Relaxed structures: Fm-3m YH2(111) on Pna21 ZnSiN2(100)

8 cells of YH2(111) on 3 of ZnSiN2(100), with [1-21] along [010]; the film is strained by +2.5% and −1.8% in the plane and +0.0% along its normal. The learned potential PET-MAD placed the film on the substrate, for up to three pairs of terminations. DFT then relaxed up to 6 Å on each side of the interface, with the rest of the substrate held and the rest of the film rigid, and the same atoms of each slab alone.

The interface (64 H, 84 N, 42 Si, 32 Y and 42 Zn atoms), relaxed in r2SCAN+rVV10:
264
Lattice="0 6.2443 0 -15.0559 0 0 0 0 43.2" pbc="T T F"
N -14.567 5.348 7.191
N -9.549 5.348 7.191
N -4.53 5.348 7.191
Zn -12.704 5.465 7.426
Zn -7.686 5.465 7.426
Zn -2.667 5.465 7.426
N -14.285 2.506 7.501
N -9.266 2.506 7.501
N -4.248 2.506 7.501
Si -12.671 2.41 7.75
Si -7.652 2.41 7.75
Si -2.633 2.41 7.75
Zn -10.039 0.754 8.019
Zn -5.02 0.754 8.019
Zn -0.002 0.754 8.019
N -11.76 3.793 7.968
N -6.741 3.793 7.968
N -1.723 3.793 7.968
Si -15.019 3.984 8.043
Si -10 3.984 8.043
Si -4.982 3.984 8.043
N -12.039 0.945 8.31
N -7.021 0.945 8.31
N -2.002 0.945 8.31
N -14.594 4.049 9.794
N -9.576 4.049 9.794
N -4.557 4.049 9.794
Si -12.56 0.767 10.011
Si -7.542 0.767 10.011
Si -2.523 0.767 10.011
Zn -12.567 3.928 9.994
Zn -7.548 3.928 9.994
Zn -2.53 3.928 9.994
N -14.28 0.621 10.076
N -9.261 0.621 10.076
N -4.242 0.621 10.076
N -11.767 5.623 10.648
N -6.748 5.623 10.648
N -1.73 5.623 10.648
Si -15.04 5.458 10.722
Si -10.021 5.458 10.722
Si -5.003 5.458 10.722
Zn -15.044 2.342 10.773
Zn -10.026 2.342 10.773
Zn -5.007 2.342 10.773
N -12.063 2.179 10.909
N -7.044 2.179 10.909
N -2.026 2.179 10.909
N -14.58 5.296 12.404
N -9.561 5.296 12.404
N -4.543 5.296 12.404
Zn -12.546 5.467 12.531
Zn -7.528 5.467 12.531
Zn -2.509 5.467 12.531
Si -12.55 2.341 12.587
Si -7.531 2.341 12.587
Si -2.513 2.341 12.587
N -14.285 2.505 12.676
N -9.267 2.505 12.676
N -4.248 2.505 12.676
N -11.776 3.739 13.258
N -6.757 3.739 13.258
N -1.739 3.739 13.258
Si -10.041 3.903 13.347
Si -5.022 3.903 13.347
Si -0.003 3.903 13.347
Zn -10.037 0.777 13.403
Zn -5.018 0.777 13.403
Zn 0 0.777 13.403
N -12.071 0.948 13.53
N -7.052 0.948 13.53
N -2.033 0.948 13.53
N -14.58 4.071 15.018
N -9.561 4.071 15.018
N -4.543 4.071 15.018
Zn -12.546 3.899 15.145
Zn -7.528 3.899 15.145
Zn -2.509 3.899 15.145
Si -12.55 0.781 15.202
Si -7.531 0.781 15.202
Si -2.513 0.781 15.202
N -14.285 0.617 15.29
N -9.267 0.617 15.29
N -4.248 0.617 15.29
N -11.776 5.627 15.873
N -6.757 5.627 15.873
N -1.739 5.627 15.873
Zn -10.037 2.345 16.018
Zn -5.018 2.345 16.018
Zn 0 2.345 16.018
Si -10.041 5.463 15.961
Si -5.022 5.463 15.961
Si -0.003 5.463 15.961
N -12.071 2.174 16.145
N -7.052 2.174 16.145
N -2.033 2.174 16.145
N -14.58 5.296 17.632
N -9.561 5.296 17.632
N -4.543 5.296 17.632
Si -12.55 2.341 17.816
Si -7.531 2.341 17.816
Si -2.513 2.341 17.816
Zn -12.546 5.467 17.759
Zn -7.528 5.467 17.759
Zn -2.509 5.467 17.759
N -14.285 2.505 17.905
N -9.267 2.505 17.905
N -4.248 2.505 17.905
N -11.776 3.739 18.487
N -6.757 3.739 18.487
N -1.739 3.739 18.487
Zn -10.037 0.777 18.632
Zn -5.018 0.777 18.632
Zn 0 0.777 18.632
Si -10.041 3.903 18.576
Si -5.022 3.903 18.576
Si -0.003 3.903 18.576
N -12.071 0.948 18.759
N -7.052 0.948 18.759
N -2.033 0.948 18.759
N -14.578 4.058 20.246
N -9.563 4.078 20.236
N -4.531 4.075 20.253
Si -12.548 0.791 20.445
Si -7.532 0.764 20.412
Si -2.504 0.781 20.446
Zn -12.542 3.892 20.387
Zn -7.527 3.903 20.375
Zn -2.504 3.893 20.395
N -14.286 0.626 20.51
N -9.273 0.626 20.493
N -4.241 0.628 20.526
N -11.775 5.625 21.105
N -6.763 5.619 21.099
N -1.739 5.621 21.131
Zn -10.071 2.357 21.201
Si -10.032 5.475 21.165
Si -5.031 5.471 21.189
Si -0.003 5.467 21.157
N -7.04 2.168 21.293
Zn -15.029 2.322 21.271
Zn -5.014 2.359 21.25
N -12.104 2.179 21.429
N -1.995 2.171 21.404
N -14.517 5.276 22.793
N -9.547 5.341 22.833
N -4.556 5.327 22.88
Si -7.549 2.299 22.95
N -9.283 2.537 23.014
Zn -12.451 5.448 23.003
Si -2.453 2.278 23.102
Zn -7.497 5.463 23.073
Zn -2.545 5.483 23.063
Si -12.49 2.292 23.166
N -4.189 2.53 23.155
N -14.255 2.456 23.278
N -6.775 3.671 23.618
Si -0.011 3.916 23.654
Zn -9.994 0.819 23.78
Zn -5.121 0.845 23.753
N -1.703 3.722 23.829
Si -5.071 3.909 23.835
Si -9.952 3.951 23.826
N -11.743 3.712 23.873
Zn -14.971 0.648 24.029
N -7.108 0.967 23.969
N -11.993 0.902 24.1
N -2.082 0.918 24.118
H -14.618 4.329 25.132
H -9.353 1.22 25.39
H -4.995 1.257 25.506
Y -7.048 2.479 25.892
H -3.343 4.667 25.939
Y -3.323 2.555 26.005
H -7.102 4.583 25.986
Y -12.717 5.805 25.993
Y -10.963 2.567 26.106
Y -1.547 5.777 26.065
Y -14.669 2.385 26.227
Y -8.937 5.526 26.314
Y -5.239 5.514 26.402
H -10.918 4.646 26.588
H -12.82 1.528 26.705
H -1.461 1.523 26.844
H -12.962 3.69 26.833
H -3.382 0.45 26.933
H -10.869 0.499 26.926
H -8.97 3.372 26.924
H -1.343 3.69 26.864
H -14.627 0.188 27.013
H -7.117 0.444 26.953
H -5.191 3.388 26.97
H -10.94 2.533 28.345
H -3.309 2.514 28.31
H -12.733 5.653 28.325
H -14.643 2.483 28.407
H -7.107 2.465 28.356
H -1.492 5.652 28.353
H -9.028 5.571 28.462
H -5.213 5.568 28.527
Y -14.642 0.364 29.233
Y -10.889 0.409 29.211
Y -7.124 0.396 29.177
Y -3.351 0.405 29.213
Y -8.964 3.443 29.183
Y -5.227 3.434 29.177
Y -12.771 3.55 29.213
Y -1.488 3.553 29.192
H -12.775 1.427 29.882
H -9.001 1.366 29.912
H -5.235 1.358 29.922
H -1.457 1.426 29.888
H -14.653 4.512 29.88
H -10.868 4.529 29.886
H -7.113 4.486 29.917
H -3.363 4.527 29.903
H -14.645 0.362 31.41
H -10.881 0.362 31.41
H -7.117 0.362 31.41
H -3.353 0.362 31.41
H -12.763 3.484 31.41
H -8.999 3.484 31.41
H -5.235 3.484 31.41
H -1.471 3.484 31.41
Y -12.764 1.381 32.154
Y -9 1.381 32.154
Y -5.236 1.381 32.154
Y -1.472 1.381 32.154
Y -14.646 4.503 32.154
Y -10.882 4.503 32.154
Y -7.118 4.503 32.154
Y -3.354 4.503 32.154
H -14.645 2.398 32.922
H -10.881 2.398 32.922
H -7.117 2.398 32.922
H -3.353 2.398 32.922
H -12.763 5.52 32.922
H -8.999 5.52 32.922
H -5.235 5.52 32.922
H -1.471 5.52 32.922
H -12.77 1.369 34.444
H -9.006 1.369 34.444
H -5.242 1.369 34.444
H -1.478 1.369 34.444
H -14.652 4.492 34.444
H -10.888 4.492 34.444
H -7.124 4.492 34.444
H -3.36 4.492 34.444
Y -14.646 2.387 35.119
Y -10.883 2.387 35.119
Y -7.119 2.387 35.119
Y -3.355 2.387 35.119
Y -12.764 5.509 35.119
Y -9.001 5.509 35.119
Y -5.237 5.509 35.119
Y -1.473 5.509 35.119
H -14.645 0.284 36.045
H -10.881 0.284 36.045
H -7.117 0.284 36.045
H -3.353 0.284 36.045
H -12.763 3.406 36.045
H -8.999 3.406 36.045
H -5.235 3.406 36.045
H -1.471 3.406 36.045

The strained slab of Fm-3m YH2(111) alone (64 H and 32 Y atoms), relaxed in r2SCAN+rVV10:
96
Lattice="0 6.2443 0 -15.0559 0 0 0 0 24" pbc="T T F"
H -12.745 1.446 6.66
H -8.981 1.446 6.66
H -5.217 1.446 6.66
H -1.454 1.446 6.66
H -14.627 4.568 6.66
H -10.864 4.568 6.66
H -7.099 4.568 6.66
H -3.336 4.568 6.66
Y -14.627 2.471 7.601
Y -10.863 2.471 7.601
Y -7.099 2.471 7.601
Y -3.335 2.471 7.601
Y -12.745 5.593 7.601
Y -8.981 5.593 7.601
Y -5.217 5.593 7.601
Y -1.453 5.593 7.601
H -14.627 0.357 8.217
H -10.863 0.357 8.217
H -7.099 0.357 8.217
H -3.335 0.357 8.217
H -12.745 3.479 8.217
H -8.981 3.479 8.217
H -5.217 3.479 8.217
H -1.453 3.479 8.217
H -14.626 2.444 9.762
H -10.862 2.444 9.762
H -7.098 2.444 9.762
H -3.334 2.444 9.762
H -12.744 5.566 9.762
H -8.98 5.566 9.762
H -5.216 5.566 9.762
H -1.452 5.566 9.762
Y -14.626 0.333 10.497
Y -10.862 0.333 10.497
Y -7.098 0.333 10.498
Y -3.334 0.333 10.497
Y -12.744 3.455 10.498
Y -8.98 3.455 10.497
Y -5.216 3.455 10.497
Y -1.452 3.455 10.497
H -12.744 1.347 11.267
H -8.98 1.347 11.267
H -5.216 1.347 11.267
H -1.452 1.347 11.267
H -14.626 4.47 11.267
H -10.862 4.47 11.267
H -7.098 4.47 11.267
H -3.334 4.47 11.267
H -14.624 0.322 12.744
H -10.86 0.322 12.744
H -7.096 0.322 12.744
H -3.332 0.322 12.744
H -12.742 3.444 12.744
H -8.978 3.444 12.744
H -5.214 3.444 12.744
H -1.45 3.444 12.744
Y -12.743 1.341 13.488
Y -8.979 1.341 13.488
Y -5.215 1.341 13.488
Y -1.451 1.341 13.488
Y -14.625 4.463 13.488
Y -10.861 4.463 13.488
Y -7.097 4.463 13.488
Y -3.333 4.463 13.488
H -14.624 2.358 14.256
H -10.86 2.358 14.256
H -7.096 2.358 14.256
H -3.332 2.358 14.256
H -12.742 5.48 14.256
H -8.978 5.48 14.256
H -5.214 5.48 14.256
H -1.45 5.48 14.256
H -12.749 1.329 15.778
H -8.985 1.329 15.778
H -5.221 1.329 15.778
H -1.457 1.329 15.778
H -14.631 4.452 15.778
H -10.867 4.452 15.778
H -7.103 4.452 15.778
H -3.339 4.452 15.778
Y -14.625 2.347 16.453
Y -10.861 2.347 16.453
Y -7.097 2.347 16.453
Y -3.333 2.347 16.453
Y -12.743 5.469 16.453
Y -8.979 5.469 16.453
Y -5.215 5.469 16.453
Y -1.451 5.469 16.453
H -14.624 0.244 17.379
H -10.86 0.244 17.379
H -7.096 0.244 17.379
H -3.332 0.244 17.379
H -12.742 3.366 17.379
H -8.978 3.366 17.379
H -5.214 3.366 17.379
H -1.45 3.366 17.379
